Relaxed structures: Fm-3m CaSe(100) on I-42d SiO2(001)

5 cells of CaSe(100) on 4 of SiO2(001), with [031] along [100]; the film is strained by +4.4% and +4.4% in the plane and −1.5% along its normal. The learned potential PET-MAD placed the film on the substrate, for up to three pairs of terminations. DFT then relaxed up to 6 Å on each side of the interface, with the rest of the substrate held and the rest of the film rigid, and the same atoms of each slab alone.

The interface (35 Ca, 80 O, 35 Se and 40 Si atoms), relaxed in r2SCAN+rVV10:
190
Lattice="9.7713 0 0 0 9.7713 0 0 0 50.4" pbc="T T F"
O 2.179 3.161 6.614
O 7.065 3.161 6.614
O 2.179 8.046 6.614
O 7.065 8.046 6.614
Si 2.685 4.274 7.501
Si 7.571 4.274 7.501
Si 2.685 9.159 7.501
Si 7.571 9.159 7.501
O 4.204 4.529 7.917
O 9.089 4.529 7.917
O 4.204 9.415 7.917
O 9.089 9.415 7.917
O 1.787 0.417 8.361
O 6.672 0.417 8.361
O 1.787 5.303 8.361
O 6.672 5.303 8.361
Si 0.332 0.199 9.04
Si 5.218 0.199 9.04
Si 0.332 5.085 9.04
Si 5.218 5.085 9.04
O 4.628 1.563 9.656
O 9.514 1.563 9.656
O 4.628 6.449 9.656
O 9.514 6.449 9.656
O 0.553 3.999 10.216
O 5.438 3.999 10.216
O 0.553 8.884 10.216
O 5.438 8.884 10.216
Si 0.057 2.606 10.849
Si 4.943 2.606 10.849
Si 0.057 7.492 10.849
Si 4.943 7.492 10.849
O 3.629 2.931 11.716
O 8.515 2.931 11.716
O 3.629 7.817 11.716
O 8.515 7.817 11.716
O 1.199 1.95 11.78
O 6.085 1.95 11.78
O 1.199 6.835 11.78
O 6.085 6.835 11.78
Si 2.443 2.443 12.682
Si 7.329 2.443 12.682
Si 2.443 7.329 12.682
Si 7.329 7.329 12.682
O 2.97 1.221 13.594
O 7.856 1.221 13.594
O 1.916 3.664 13.594
O 6.801 3.664 13.594
O 2.97 6.107 13.594
O 7.856 6.107 13.594
O 1.916 8.55 13.594
O 6.801 8.55 13.594
Si 2.443 0 14.507
Si 7.329 0 14.507
Si 2.443 4.886 14.507
Si 7.329 4.886 14.507
O 1.221 0.527 15.419
O 6.107 0.527 15.419
O 3.664 4.359 15.419
O 8.55 4.359 15.419
O 1.221 5.413 15.419
O 6.107 5.413 15.419
O 3.664 9.244 15.419
O 8.55 9.244 15.419
Si 0 0 16.331
Si 4.886 0 16.331
Si 0 4.886 16.331
Si 4.886 4.886 16.331
O 4.359 1.221 17.243
O 9.244 1.221 17.243
O 0.527 3.664 17.243
O 5.413 3.664 17.243
O 4.359 6.107 17.243
O 9.244 6.107 17.243
O 0.527 8.55 17.243
O 5.413 8.55 17.243
Si 0 2.443 18.156
Si 4.886 2.443 18.156
Si 0 7.329 18.156
Si 4.886 7.329 18.156
O 8.493 3.037 18.939
O 3.592 2.958 18.958
O 6.127 6.762 19.038
O 6.051 2.008 19.149
O 1.22 6.92 19.118
O 1.138 2.014 19.179
O 3.696 7.683 19.172
O 8.558 7.706 19.169
Si 2.56 2.171 19.901
Si 7.408 2.388 19.926
Si 2.504 7.066 20.069
Si 7.296 7.209 20.059
O 3.045 0.666 20.24
O 7.96 0.986 20.486
O 2.703 5.582 20.677
O 6.765 8.44 20.961
O 7.155 3.42 21.122
O 7.648 5.994 21.087
O 2.499 3.013 21.276
O 2.4 8.076 21.34
Si 7.211 0.077 21.603
Si 2.473 9.688 21.567
O 0.947 0.376 21.788
Si 2.291 4.517 21.818
Si 7.206 4.745 22.023
O 5.89 0.869 22.09
O 0.749 4.599 22.308
O 5.727 4.936 22.635
O 3.413 0.345 22.799
O 8.289 9.639 22.777
Si 9.726 0.591 23.061
O 9.486 2.211 23.125
O 3.203 4.803 23.115
Si 4.818 1.017 23.298
O 8.192 4.51 23.317
Si 9.67 3.78 23.457
O 4.603 2.648 23.644
Si 4.643 4.297 23.66
O 0.569 9.689 24.36
O 5.252 0.377 24.66
Ca 1.328 7.659 25.05
Se 0.822 4.054 25.478
Se 4.904 5.104 25.729
Ca 4.428 2.113 26.16
Ca 6.002 8.836 26.229
Ca 7.827 4.7 26.262
Se 8.588 7.553 26.305
Ca 0.119 0.756 26.396
Se 7.263 1.848 26.471
Se 2.91 9.427 26.53
Se 3.971 2.686 29.122
Se 7.875 4.658 29.197
Se 2.014 6.484 29.233
Ca 8.889 7.523 29.194
Se 5.916 8.477 29.193
Se 0.113 0.772 29.283
Ca 6.969 1.715 29.268
Ca 1.081 3.696 29.303
Ca 4.856 5.583 29.266
Ca 2.982 9.4 29.288
Ca 0.069 0.702 32.148
Se 6.909 1.679 32.148
Ca 3.978 2.656 32.148
Se 1.046 3.633 32.148
Ca 7.886 4.611 32.148
Se 4.955 5.588 32.148
Ca 2.023 6.565 32.148
Se 8.863 7.542 32.148
Ca 5.932 8.519 32.148
Se 3 9.496 32.148
Se 0.069 0.702 35.064
Ca 6.909 1.679 35.064
Se 3.978 2.656 35.064
Ca 1.046 3.633 35.064
Se 7.886 4.611 35.064
Ca 4.955 5.588 35.064
Se 2.023 6.565 35.064
Ca 8.863 7.542 35.064
Se 5.932 8.519 35.064
Ca 3 9.496 35.064
Ca 0.069 0.702 37.98
Se 6.909 1.679 37.98
Ca 3.978 2.656 37.98
Se 1.046 3.633 37.98
Ca 7.886 4.611 37.98
Se 4.955 5.588 37.98
Ca 2.023 6.565 37.98
Se 8.863 7.542 37.98
Ca 5.932 8.519 37.98
Se 3 9.496 37.98
Se 0.067 0.7 40.879
Ca 6.916 1.68 40.921
Se 3.976 2.655 40.879
Ca 1.053 3.635 40.921
Se 7.884 4.609 40.879
Ca 4.962 5.589 40.921
Se 2.022 6.563 40.879
Ca 8.87 7.543 40.921
Se 5.93 8.518 40.879
Ca 3.007 9.497 40.921
Ca 0.074 0.7 43.73
Ca 3.982 2.654 43.73
Ca 7.891 4.608 43.73
Ca 2.028 6.562 43.73
Ca 5.936 8.517 43.73
Se 6.911 1.677 43.842
Se 1.048 3.632 43.842
Se 4.957 5.586 43.842
Se 8.865 7.54 43.842
Se 3.003 9.495 43.842

The strained slab of Fm-3m CaSe(100) alone (35 Ca and 35 Se atoms), relaxed in r2SCAN+rVV10:
70
Lattice="9.7713 0 0 0 9.7713 0 0 0 30.72" pbc="T T F"
Se 6.91 1.646 6.582
Se 1.048 3.601 6.582
Se 4.956 5.555 6.582
Se 8.865 7.509 6.582
Se 3.002 9.463 6.582
Ca 0.073 0.668 6.694
Ca 3.981 2.622 6.694
Ca 7.89 4.576 6.694
Ca 2.027 6.53 6.694
Ca 5.936 8.485 6.694
Se 0.069 0.67 9.545
Ca 6.912 1.646 9.503
Se 3.977 2.624 9.545
Ca 1.049 3.601 9.503
Se 7.886 4.579 9.545
Ca 4.958 5.555 9.503
Se 2.023 6.533 9.545
Ca 8.866 7.509 9.503
Se 5.931 8.487 9.545
Ca 3.003 9.463 9.503
Ca 0.07 0.671 12.444
Se 6.91 1.648 12.444
Ca 3.978 2.625 12.444
Se 1.047 3.603 12.444
Ca 7.887 4.58 12.444
Se 4.955 5.557 12.444
Ca 2.024 6.534 12.444
Se 8.864 7.511 12.444
Ca 5.932 8.488 12.444
Se 3.001 9.465 12.444
Se 0.07 0.671 15.36
Ca 6.91 1.648 15.36
Se 3.978 2.625 15.36
Ca 1.047 3.603 15.36
Se 7.887 4.58 15.36
Ca 4.955 5.557 15.36
Se 2.024 6.534 15.36
Ca 8.864 7.511 15.36
Se 5.932 8.488 15.36
Ca 3.001 9.465 15.36
Ca 0.07 0.671 18.276
Se 6.91 1.648 18.276
Ca 3.978 2.625 18.276
Se 1.047 3.603 18.276
Ca 7.887 4.58 18.276
Se 4.955 5.557 18.276
Ca 2.024 6.534 18.276
Se 8.864 7.511 18.276
Ca 5.932 8.488 18.276
Se 3.001 9.465 18.276
Se 0.068 0.67 21.174
Ca 6.917 1.649 21.217
Se 3.976 2.624 21.174
Ca 1.054 3.604 21.217
Se 7.885 4.578 21.174
Ca 4.962 5.558 21.217
Se 2.022 6.532 21.174
Ca 8.871 7.512 21.217
Se 5.931 8.487 21.174
Ca 3.008 9.466 21.217
Ca 0.074 0.669 24.026
Ca 3.983 2.623 24.026
Ca 7.891 4.577 24.026
Ca 2.028 6.532 24.026
Ca 5.937 8.486 24.026
Se 6.912 1.647 24.138
Se 1.049 3.601 24.138
Se 4.957 5.555 24.138
Se 8.866 7.51 24.138
Se 3.003 9.464 24.138
